Relaxed structures: I4/mmm WSi2(101) on F-43m InP(110)

7 cells of WSi2(101) on 4 of InP(110), with [10-1] along [1-10]; the film is strained by +5.0% and −1.2% in the plane and −0.9% along its normal. The learned potential PET-MAD placed the film on the substrate, for up to three pairs of terminations. DFT then relaxed up to 6 Å on each side of the interface, with the rest of the substrate held and the rest of the film rigid, and the same atoms of each slab alone.

The interface (44 In, 44 P, 56 Si and 28 W atoms), relaxed in r2SCAN+rVV10:
172
Lattice="-8.3241 0 0 -4.162 -11.772 0 0 0 48" pbc="T T F"
P -10.407 -7.537 7.372
P -6.245 -7.537 7.372
P -6.245 -1.651 7.372
P -2.083 -1.651 7.372
In -8.327 -6.304 8.033
In -4.165 -6.304 8.033
In -8.327 -0.418 8.033
In -4.165 -0.418 8.033
In -10.403 -8.842 9.592
In -6.241 -8.842 9.592
In -6.24 -2.956 9.592
In -2.079 -2.956 9.592
P -8.322 -10.306 9.693
P -4.16 -10.306 9.693
P -8.322 -4.42 9.693
P -4.16 -4.42 9.693
P -10.404 -7.389 11.726
P -6.242 -7.389 11.726
P -6.242 -1.503 11.726
P -2.08 -1.503 11.726
In -8.322 -5.907 11.786
In -4.16 -5.907 11.786
In -8.322 -0.021 11.786
In -4.16 -0.021 11.786
P -8.324 -10.3 13.832
P -4.162 -10.3 13.832
In -10.405 -8.829 13.832
In -6.243 -8.829 13.832
P -8.324 -4.415 13.832
P -4.162 -4.415 13.832
In -6.243 -2.943 13.832
In -2.081 -2.943 13.832
P -10.405 -7.358 15.913
P -6.243 -7.358 15.913
In -8.324 -5.886 15.913
In -4.162 -5.886 15.913
P -6.243 -1.472 15.913
P -2.081 -1.472 15.913
In -4.162 0 15.913
In 0 0 15.913
P -8.324 -10.3 17.994
P -4.162 -10.3 17.994
In -10.405 -8.829 17.994
In -6.243 -8.829 17.994
P -8.324 -4.415 17.994
P -4.162 -4.415 17.994
In -6.243 -2.943 17.994
In -2.081 -2.943 17.994
P -10.405 -7.358 20.076
P -6.243 -7.358 20.076
In -8.324 -5.886 20.076
In -4.162 -5.886 20.076
P -6.243 -1.472 20.076
P -2.081 -1.472 20.076
In -4.162 0 20.076
In 0 0 20.076
P -8.324 -10.3 22.157
P -4.162 -10.3 22.157
In -10.405 -8.829 22.157
In -6.243 -8.829 22.157
P -8.324 -4.415 22.157
P -4.162 -4.415 22.157
In -6.243 -2.943 22.157
In -2.081 -2.943 22.157
P -6.27 -7.319 24.222
In -8.38 -5.917 24.193
P -6.231 -1.457 24.198
In -8.328 -0.019 24.211
In -4.122 -0.007 24.243
P -10.426 -7.402 24.284
In -4.164 -5.898 24.251
P -2.066 -1.494 24.255
P -4.206 -10.232 26.203
In -6.377 -3.062 26.177
P -8.151 -10.322 26.338
In -10.327 -9.004 26.283
P -8.424 -4.544 26.302
P -4.183 -4.372 26.317
In -6.16 -8.666 26.373
In -2.06 -2.935 26.355
P -6.565 -1.314 27.95
In -8.648 -11.739 28.39
In -8.526 -5.972 28.426
In -4.324 -11.374 28.461
P -6.165 -7.162 28.505
In -4.368 -5.052 28.738
P -1.856 -1.729 28.662
P -10.009 -8.297 28.758
Si -6.571 -1.83 30.14
Si -10.758 -10.191 30.205
Si -6.651 -8.588 30.183
Si -2.516 -6.799 30.167
Si -2.482 -3.461 30.189
Si -6.722 -5.034 30.316
Si -2.518 -0.105 30.26
W -4.947 -6.831 31.043
W -4.925 -10.246 31.061
W -9.076 -8.525 31.142
W -9.115 -5.156 31.109
W -4.923 -3.509 31.125
W -0.771 -1.812 31.112
W -4.924 -0.079 31.162
Si -3.178 -8.514 31.979
Si -7.329 -6.851 32.005
Si -3.177 -1.809 32.019
Si -7.325 -0.137 32.007
Si -7.331 -10.193 32.078
Si -3.171 -5.154 32.082
Si -7.345 -3.434 32.055
Si -9.715 -10.183 33.007
Si -5.53 -8.51 32.984
Si -9.703 -6.847 32.991
Si -5.548 -5.173 32.986
Si -1.384 -3.455 33.002
Si -5.542 -1.786 33.009
Si -1.369 -0.123 32.987
W -3.782 -10.187 33.987
W -7.926 -8.507 34.005
W -3.776 -6.839 33.989
W -7.941 -5.159 33.994
W -3.78 -3.47 34.005
W -7.933 -1.787 34.012
W -3.771 -0.11 34.008
Si -6.164 -10.201 34.972
Si -10.332 -8.518 34.975
Si -6.167 -6.837 34.974
Si -2.008 -5.16 34.974
Si -6.171 -3.48 34.975
Si -2.01 -1.792 34.974
Si -6.172 -0.104 34.972
Si -8.535 -10.2 35.942
Si -4.373 -8.519 35.942
Si -8.535 -6.837 35.942
Si -4.373 -5.155 35.942
Si -8.536 -3.474 35.942
Si -4.373 -1.792 35.942
Si -0.211 -0.11 35.942
W -10.929 -10.201 36.896
W -6.767 -8.519 36.896
W -2.605 -6.838 36.896
W -6.767 -5.156 36.896
W -2.605 -3.474 36.896
W -6.767 -1.792 36.896
W -2.605 -0.111 36.896
Si -4.999 -10.199 37.922
Si -9.161 -8.517 37.922
Si -4.999 -6.835 37.922
Si -9.161 -5.154 37.922
Si -4.999 -3.472 37.922
Si -0.837 -1.79 37.922
Si -4.999 -0.108 37.922
Si -7.372 -10.201 38.898
Si -3.21 -8.519 38.898
Si -7.372 -6.837 38.898
Si -3.21 -5.155 38.898
Si -7.372 -3.474 38.898
Si -3.21 -1.792 38.898
Si -7.372 -0.11 38.898
W -9.784 -10.202 39.787
W -5.622 -8.52 39.787
W -9.784 -6.838 39.787
W -5.622 -5.157 39.787
W -1.46 -3.475 39.787
W -5.622 -1.793 39.787
W -1.46 -0.112 39.787
Si -3.903 -10.202 40.658
Si -8.065 -8.521 40.658
Si -3.903 -6.839 40.658
Si -8.065 -5.157 40.658
Si -3.903 -3.475 40.658
Si -8.065 -1.794 40.658
Si -3.903 -0.112 40.658

The strained slab of I4/mmm WSi2(101) alone (56 Si and 28 W atoms), relaxed in r2SCAN+rVV10:
84
Lattice="-8.3241 0 0 -4.162 -11.772 0 0 0 24" pbc="T T F"
Si -10.75 -10.228 6.776
Si -6.588 -8.546 6.776
Si -2.426 -6.865 6.776
Si -6.588 -5.183 6.776
Si -2.426 -3.501 6.776
Si -6.588 -1.819 6.776
Si -2.426 -0.138 6.776
W -4.874 -10.229 7.703
W -9.036 -8.547 7.703
W -4.874 -6.865 7.703
W -9.036 -5.184 7.703
W -4.874 -3.502 7.703
W -0.712 -1.82 7.703
W -4.874 -0.139 7.703
Si -7.299 -10.228 8.561
Si -3.137 -8.546 8.561
Si -7.299 -6.864 8.561
Si -3.137 -5.183 8.561
Si -7.299 -3.501 8.561
Si -3.137 -1.819 8.561
Si -7.299 -0.138 8.561
Si -9.68 -10.228 9.537
Si -5.518 -8.547 9.537
Si -9.68 -6.865 9.537
Si -5.518 -5.183 9.537
Si -1.356 -3.501 9.537
Si -5.518 -1.82 9.537
Si -1.356 -0.138 9.537
W -3.749 -10.228 10.566
W -7.911 -8.546 10.566
W -3.749 -6.865 10.566
W -7.911 -5.183 10.566
W -3.749 -3.501 10.566
W -7.911 -1.819 10.566
W -3.749 -0.138 10.566
Si -6.15 -10.228 11.515
Si -10.312 -8.547 11.515
Si -6.15 -6.865 11.515
Si -1.988 -5.183 11.515
Si -6.15 -3.502 11.515
Si -1.988 -1.82 11.515
Si -6.15 -0.138 11.515
Si -8.518 -10.228 12.488
Si -4.356 -8.546 12.488
Si -8.518 -6.865 12.488
Si -4.356 -5.183 12.488
Si -8.518 -3.501 12.488
Si -4.356 -1.819 12.488
Si -0.194 -0.138 12.488
W -10.912 -10.228 13.442
W -6.75 -8.547 13.442
W -2.587 -6.865 13.442
W -6.75 -5.183 13.442
W -2.587 -3.502 13.442
W -6.75 -1.82 13.442
W -2.587 -0.138 13.442
Si -4.981 -10.226 14.468
Si -9.143 -8.545 14.468
Si -4.981 -6.863 14.468
Si -9.143 -5.181 14.468
Si -4.981 -3.499 14.468
Si -0.819 -1.818 14.468
Si -4.981 -0.136 14.468
Si -7.354 -10.228 15.444
Si -3.192 -8.547 15.444
Si -7.354 -6.865 15.444
Si -3.192 -5.183 15.444
Si -7.354 -3.501 15.444
Si -3.192 -1.82 15.444
Si -7.354 -0.138 15.444
W -9.766 -10.229 16.333
W -5.604 -8.548 16.333
W -9.766 -6.866 16.333
W -5.604 -5.184 16.333
W -1.442 -3.502 16.333
W -5.604 -1.821 16.333
W -1.442 -0.139 16.333
Si -3.885 -10.23 17.204
Si -8.047 -8.548 17.204
Si -3.885 -6.866 17.204
Si -8.047 -5.185 17.204
Si -3.885 -3.503 17.204
Si -8.047 -1.821 17.204
Si -3.885 -0.139 17.204
